Relaxed structures: Fm-3m InTe(111) on Pm-3m YAg(111)

4 cells of InTe(111) on 3 of YAg(111), with [1-10] along [1-21]; the film is strained by +0.9% and +0.9% in the plane and −1.0% along its normal. The learned potential PET-MAD placed the film on the substrate, for up to three pairs of terminations. DFT then relaxed up to 6 Å on each side of the interface, with the rest of the substrate held and the rest of the film rigid, and the same atoms of each slab alone.

The interface (18 Ag, 16 In, 16 Te and 18 Y atoms), relaxed in r2SCAN+rVV10:
68
Lattice="0 8.8427 0 -7.658 -4.4213 0 0 0 40.32" pbc="T T F"
Ag -7.657 -1.467 7.367
Ag -2.552 -1.467 7.367
Ag -5.105 2.954 7.367
Y -5.106 -2.946 8.086
Y -2.553 1.476 8.086
Y -0.001 5.897 8.086
Ag -5.109 0 9.128
Ag -0.003 0 9.128
Ag -2.556 4.421 9.128
Y -2.555 -1.473 10.213
Y -5.108 2.949 10.213
Y -0.003 2.949 10.213
Ag -5.11 -2.946 11.153
Ag -2.557 1.476 11.153
Ag -0.004 5.897 11.153
Y -5.105 0 12.248
Y 0 0 12.248
Y -2.553 4.421 12.248
Ag -2.553 -1.474 13.29
Ag -5.105 2.948 13.29
Ag 0 2.948 13.29
Y -7.65 1.476 14.247
Y -5.12 -2.938 14.268
Y -2.562 1.472 14.268
Ag -5.143 0.143 15.578
Ag -2.396 4.389 15.579
Ag -0.081 8.724 15.573
Y -7.593 -1.583 16.33
Y -2.691 -1.479 16.34
Y -5.036 3.068 16.34
Ag -7.657 1.473 17.026
Ag -2.556 1.477 17.148
Ag -5.115 -2.949 17.386
Y -5.441 0.397 18.861
Y -2.042 4.498 18.86
Y -0.172 8.345 18.855
Te -7.341 -2.004 19.367
Te -3.144 -1.472 19.401
Te -4.798 3.46 19.402
Te -0.008 5.882 20.611
In -1.072 -0.391 22.126
In -4.915 1.199 22.116
In -1.616 3.604 22.103
In -5.083 5.894 22.052
Te -6.591 -0.835 23.876
Te -6.271 3.476 23.903
Te -2.471 6.01 23.902
Te -2.577 1.417 24.109
In -3.835 -0.798 25.759
In -0.006 1.412 25.759
In -3.835 3.623 25.759
In -0.006 5.834 25.759
Te -5.111 1.412 27.529
Te -1.282 3.623 27.529
Te -5.111 5.834 27.529
Te -1.282 8.044 27.529
In -6.387 -0.8 29.328
In -2.558 1.411 29.328
In -6.387 3.621 29.328
In -2.558 5.832 29.328
Te -3.836 -0.799 31.118
Te -0.007 1.411 31.118
Te -3.836 3.622 31.118
Te -0.007 5.833 31.118
In -5.108 1.41 33.037
In -1.279 3.62 33.037
In -5.108 5.831 33.037
In -1.279 8.042 33.037

The strained slab of Fm-3m InTe(111) alone (16 In and 16 Te atoms), relaxed in r2SCAN+rVV10:
32
Lattice="0 8.8427 0 -7.658 -4.4213 0 0 0 25.6" pbc="T T F"
Te -7.628 -2.906 6.615
Te -3.799 -0.695 6.615
Te -7.628 1.516 6.615
Te -3.799 3.726 6.615
In -5.071 -2.898 7.994
In -1.242 -0.688 7.994
In -5.071 1.523 7.994
In -1.242 3.734 7.994
Te -6.396 -0.771 10.062
Te -2.567 1.439 10.062
Te -6.396 3.65 10.062
Te -2.567 5.861 10.062
In -3.831 -0.75 11.712
In -0.002 1.461 11.712
In -3.831 3.672 11.712
In -0.002 5.882 11.712
Te -5.107 1.461 13.482
Te -1.278 3.672 13.482
Te -5.107 5.882 13.482
Te -1.278 8.093 13.482
In -6.383 -0.751 15.281
In -2.554 1.46 15.281
In -6.383 3.67 15.281
In -2.554 5.881 15.281
Te -3.831 -0.75 17.071
Te -0.003 1.46 17.071
Te -3.831 3.671 17.071
Te -0.003 5.881 17.071
In -5.104 1.459 18.99
In -1.275 3.669 18.99
In -5.104 5.88 18.99
In -1.275 8.091 18.99

The interface (18 Ag, 16 In, 16 Te and 18 Y atoms), relaxed in r2SCAN+rVV10:
68
Lattice="0 8.8427 0 -7.658 -4.4213 0 0 0 38.4" pbc="T T F"
Ag -7.657 -1.467 6.71
Ag -2.552 -1.467 6.71
Ag -5.105 2.954 6.71
Y -5.106 -2.946 7.429
Y -2.553 1.476 7.429
Y -0.001 5.897 7.429
Ag -5.109 0 8.471
Ag -0.003 0 8.471
Ag -2.556 4.421 8.471
Y -2.555 -1.473 9.556
Y -5.108 2.949 9.556
Y -0.003 2.949 9.556
Ag -5.11 -2.946 10.496
Ag -2.557 1.476 10.496
Ag -0.004 5.897 10.496
Y -5.105 0 11.591
Y 0 0 11.591
Y -2.553 4.421 11.591
Ag -2.553 -1.474 12.633
Ag -5.105 2.948 12.633
Ag 0 2.948 12.633
Y -4.949 5.899 13.616
Y -2.685 1.556 13.698
Y -0.036 5.789 13.666
Ag -7.571 4.322 14.381
Ag -5.184 -0.059 14.832
Ag -2.595 4.441 15.089
Y -7.655 -1.925 15.7
Y -5.367 3.051 15.899
Y -2.24 -1.075 15.992
Ag -4.611 6.096 16.499
Ag -0.267 5.291 16.585
Ag -2.759 1.882 16.933
Y -5.311 -0.135 17.928
In -6.452 -3.387 18.427
In -7.569 2.83 18.369
In -0.739 3.236 18.54
Y -2.773 5.599 18.833
In -4.532 2.775 19
Y -2.076 0.459 19.731
Te -4.938 0.386 20.895
Te -4.869 4.935 21.021
Te -1.022 6.835 21.11
Te -0.998 2.778 21.33
In -6.106 -1.764 23.013
In -6.099 2.591 22.97
In -2.312 0.368 23.114
In -2.401 4.835 23.081
Te -7.419 -4.041 24.86
Te -3.59 -1.83 24.86
Te -7.419 0.381 24.86
Te -3.59 2.591 24.86
In -4.866 0.381 26.631
In -1.037 2.591 26.631
In -4.866 4.802 26.631
In -1.037 7.013 26.631
Te -6.144 -1.826 28.28
Te -2.315 0.385 28.28
Te -6.144 2.596 28.28
Te -2.315 4.806 28.28
In -7.425 -4.062 30.369
In -3.596 -1.852 30.369
In -7.425 0.359 30.369
In -3.596 2.57 30.369
Te -4.874 0.362 31.727
Te -1.045 2.573 31.727
Te -4.874 4.784 31.727
Te -1.045 6.994 31.727

The strained slab of Fm-3m InTe(111) alone (16 In and 16 Te atoms), relaxed in r2SCAN+rVV10:
32
Lattice="0 8.8427 0 -7.658 -4.4213 0 0 0 25.6" pbc="T T F"
In -7.401 -3.95 6.604
In -3.572 -1.739 6.604
In -7.401 0.471 6.604
In -3.572 2.682 6.604
Te -4.872 0.431 8.495
Te -1.043 2.642 8.495
Te -4.872 4.852 8.495
Te -1.043 7.063 8.495
In -6.141 -1.768 10.298
In -2.312 0.442 10.298
In -6.141 2.653 10.298
In -2.312 4.864 10.298
Te -7.422 -3.984 12.119
Te -3.593 -1.773 12.119
Te -7.422 0.438 12.119
Te -3.593 2.648 12.119
In -4.869 0.438 13.89
In -1.04 2.648 13.89
In -4.869 4.859 13.89
In -1.04 7.069 13.89
Te -6.147 -1.769 15.54
Te -2.318 0.442 15.54
Te -6.147 2.653 15.54
Te -2.318 4.863 15.54
In -7.428 -4.005 17.628
In -3.599 -1.795 17.628
In -7.428 0.416 17.628
In -3.599 2.627 17.628
Te -4.877 0.419 18.987
Te -1.048 2.63 18.987
Te -4.877 4.841 18.987
Te -1.048 7.051 18.987

The interface (18 Ag, 16 In, 16 Te and 18 Y atoms), relaxed in r2SCAN+rVV10:
68
Lattice="0 8.8427 0 -7.658 -4.4213 0 0 0 38.4" pbc="T T F"
Y -5.117 0.003 6.799
Y -0.011 0.003 6.799
Y -2.564 4.424 6.799
Ag -2.563 -1.472 7.828
Ag -5.116 2.95 7.828
Ag -0.011 2.95 7.828
Y -5.112 -2.948 8.783
Y -2.559 1.473 8.783
Y -0.006 5.894 8.783
Ag -5.112 0.002 9.77
Ag -0.006 0.002 9.77
Ag -2.559 4.423 9.77
Y -2.552 -1.474 10.864
Y -5.105 2.947 10.864
Y 0.001 2.947 10.864
Ag -5.105 -2.948 11.922
Ag -2.553 1.474 11.922
Ag 0 5.895 11.922
Y -5.105 0 12.964
Y 0 0 12.964
Y -2.553 4.421 12.964
Ag -7.636 -1.485 14
Ag -2.532 7.36 14.201
Ag -5.085 2.94 14.27
Y -7.649 1.483 15.056
Y -2.557 1.478 15.065
Y -5.106 5.884 15.073
Ag -5.074 0.002 15.861
Ag -0.05 -0.027 15.864
Ag -2.55 4.443 15.857
Y -7.646 -1.465 17.032
Y -2.554 7.357 17.308
Y -5.099 2.958 17.554
Ag -5.123 -2.904 18.244
Ag -2.512 1.455 18.177
Ag -0.013 5.878 18.173
In -5.089 0.032 18.683
In -7.654 4.416 18.692
In -2.542 4.399 18.689
In -7.628 -1.453 20.009
Te -5.067 2.917 20.918
Te -4.96 -1.557 21.261
Te -1.323 0.664 21.304
Te -1.332 5.245 21.308
In -6.255 0.805 22.844
In -2.651 2.987 22.885
In -6.336 5.002 22.853
In -2.532 7.372 23.123
Te -7.639 -1.481 24.776
Te -3.81 0.729 24.776
Te -7.639 2.94 24.776
Te -3.81 5.151 24.776
In -5.086 -1.481 26.547
In -1.257 0.729 26.547
In -5.086 2.94 26.547
In -1.257 5.151 26.547
Te -6.364 0.734 28.196
Te -2.535 2.945 28.196
Te -6.364 5.155 28.196
Te -2.535 7.366 28.196
In -7.645 -1.503 30.285
In -3.816 0.708 30.285
In -7.645 2.918 30.285
In -3.816 5.129 30.285
Te -5.094 -1.499 31.644
Te -1.265 0.711 31.644
Te -5.094 2.922 31.644
Te -1.265 5.133 31.644
